Relaxed structures: Ge/Si0.0625Ge0.8125Sn0.125 on Si0.1875Ge0.8125(110)

Each layer is strained to the substrate's lattice, and an alloy is one quasirandom cell.

Bulk Si0.0625Ge0.8125Sn0.125, strained in its (110) plane (26 Ge, 2 Si and 4 Sn atoms), relaxed in r2SCAN+rVV10:
32
Lattice="7.9323 0 0 0 11.218 0 0 0 8.2407" pbc="T T T"
Ge 0.001 0.016 1.044
Ge 2.007 4.142 1.014
Ge 3.953 5.594 1.013
Ge 5.925 9.818 1.045
Ge 3.954 0.039 1.059
Ge 5.928 4.156 1.057
Ge 0.014 5.491 1.126
Ge 1.991 9.888 1.129
Ge 5.929 2.735 2.998
Ge 0.04 6.989 3.047
Ge 5.951 8.346 3.003
Ge 0.015 1.418 3.062
Ge 3.953 1.405 3.062
Ge 2.009 2.826 3.078
Ge 3.935 6.988 3.063
Ge 1.99 8.453 3.07
Ge 0.087 5.595 5.034
Ge 1.997 9.911 5.036
Ge 0.062 0.117 5.14
Ge 3.903 0.142 5.128
Sn 5.933 4.147 5.128
Ge 2.015 4.162 5.169
Ge 3.9 5.698 5.177
Sn 5.932 9.801 5.151
Ge 0.06 1.409 7.243
Ge 3.914 1.414 7.244
Si 1.986 2.836 7.228
Si 3.999 6.932 7.246
Sn 7.878 6.907 7.232
Sn 2.075 8.532 7.21
Ge 5.956 2.747 7.304
Ge 5.827 8.396 7.313

A superlattice of the two layers (116 Ge, 4 Si and 8 Sn atoms), relaxed in r2SCAN:
128
Lattice="7.9323 0 0 0 11.218 0 0 0 32.5179" pbc="T T T"
Ge 7.919 0.028 0.988
Ge 3.96 0.072 1.033
Ge 2.003 4.138 0.978
Ge 3.962 5.59 0.951
Ge 5.916 9.836 1.013
Ge 5.921 4.139 1.054
Ge 7.931 5.485 1.112
Ge 1.992 9.909 1.148
Ge 7.909 1.403 3.013
Ge 1.989 2.78 3.014
Ge 3.966 6.993 2.975
Ge 7.923 6.991 3.03
Ge 1.979 8.399 3.049
Ge 5.943 8.419 3.009
Ge 3.977 1.397 3.07
Ge 5.932 2.81 3.082
Ge 1.975 4.203 5.009
Ge 3.959 5.617 5.008
Ge 5.95 9.789 5.034
Ge 3.961 11.188 5.044
Ge 7.928 11.209 5.016
Ge 5.948 4.22 5.058
Ge 7.931 5.624 5.052
Ge 1.974 9.787 5.054
Ge 3.963 1.388 7.036
Ge 7.93 1.39 7.026
Ge 1.981 2.804 7.022
Ge 5.945 2.802 7.042
Ge 3.96 7.001 7.03
Ge 5.948 8.406 7.044
Ge 0.001 7.001 7.061
Ge 1.978 8.411 7.063
Ge -0.001 0.002 9.043
Ge 3.965 0.002 9.049
Ge 1.983 4.19 9.04
Ge 5.947 4.192 9.047
Ge 3.964 5.605 9.041
Ge 5.948 9.807 9.044
Ge 0 5.599 9.054
Ge 1.983 9.811 9.056
Ge 5.949 2.8 11.046
Ge 5.951 8.409 11.048
Ge 0.001 1.393 11.054
Ge 3.967 1.392 11.054
Ge 1.986 2.803 11.054
Ge 0.004 6.999 11.052
Ge 3.965 6.999 11.054
Ge 1.984 8.414 11.053
Ge 5.951 4.194 13.042
Ge 5.952 9.808 13.05
Ge 0.001 0.003 13.067
Ge 3.971 0.002 13.062
Ge 1.987 4.19 13.069
Ge 0.002 5.6 13.051
Ge 3.97 5.606 13.068
Ge 1.986 9.812 13.053
Ge 5.953 2.816 15.05
Ge 0 7.001 15.044
Ge 1.985 8.399 15.038
Ge 3.98 1.389 15.074
Ge 7.929 1.391 15.085
Ge 1.99 2.79 15.08
Ge 3.976 7.003 15.08
Ge 5.956 8.42 15.055
Ge 5.957 4.225 17.039
Ge 0.021 5.621 17.05
Ge 1.985 9.792 17.026
Ge 1.986 4.203 17.076
Ge 3.956 5.616 17.101
Ge 5.96 9.793 17.073
Ge 0.018 11.208 17.095
Ge 3.961 11.188 17.066
Ge 3.943 1.405 19.036
Ge 5.943 2.737 18.951
Ge 5.956 8.344 19.039
Ge 0.032 1.415 19.091
Ge 2.003 2.851 19.109
Ge 0.05 7.005 19.057
Ge 3.934 7.001 19.129
Ge 1.995 8.472 19.064
Ge 0.085 5.579 21.023
Ge 2.008 9.941 21.026
Ge 3.911 0.177 21.131
Sn 5.929 4.125 21.113
Ge 0.064 0.131 21.171
Ge 2.02 4.16 21.205
Ge 3.905 5.694 21.216
Sn 5.931 9.821 21.168
Sn 7.877 6.91 23.218
Sn 2.076 8.54 23.195
Ge 0.063 1.418 23.269
Ge 3.916 1.426 23.259
Si 1.987 2.842 23.256
Ge 5.959 2.756 23.314
Si 4.001 6.938 23.269
Ge 5.827 8.405 23.325
Ge 0.003 0.019 25.299
Ge 3.953 0.041 25.306
Ge 2.006 4.152 25.273
Ge 5.93 4.171 25.306
Ge 3.952 5.603 25.27
Ge 5.927 9.824 25.299
Ge 0.016 5.507 25.368
Ge 1.991 9.885 25.371
Ge 0.012 1.424 27.311
Ge 3.954 1.41 27.309
Ge 5.928 2.749 27.253
Ge 2.007 2.83 27.328
Ge 0.038 6.998 27.296
Ge 3.936 6.996 27.311
Ge 5.949 8.356 27.257
Ge 1.99 8.459 27.321
Ge 0.085 5.608 29.289
Ge 1.998 9.913 29.293
Ge 0.061 0.118 29.382
Ge 3.903 0.145 29.375
Ge 2.012 4.173 29.409
Sn 5.93 4.155 29.396
Ge 3.895 5.708 29.416
Sn 5.931 9.801 29.412
Ge 0.064 1.415 31.472
Ge 3.901 1.423 31.484
Si 1.98 2.854 31.46
Si 3.988 6.935 31.479
Sn 7.884 6.913 31.498
Sn 2.076 8.557 31.49
Ge 5.952 2.738 31.57
Ge 5.822 8.391 31.575
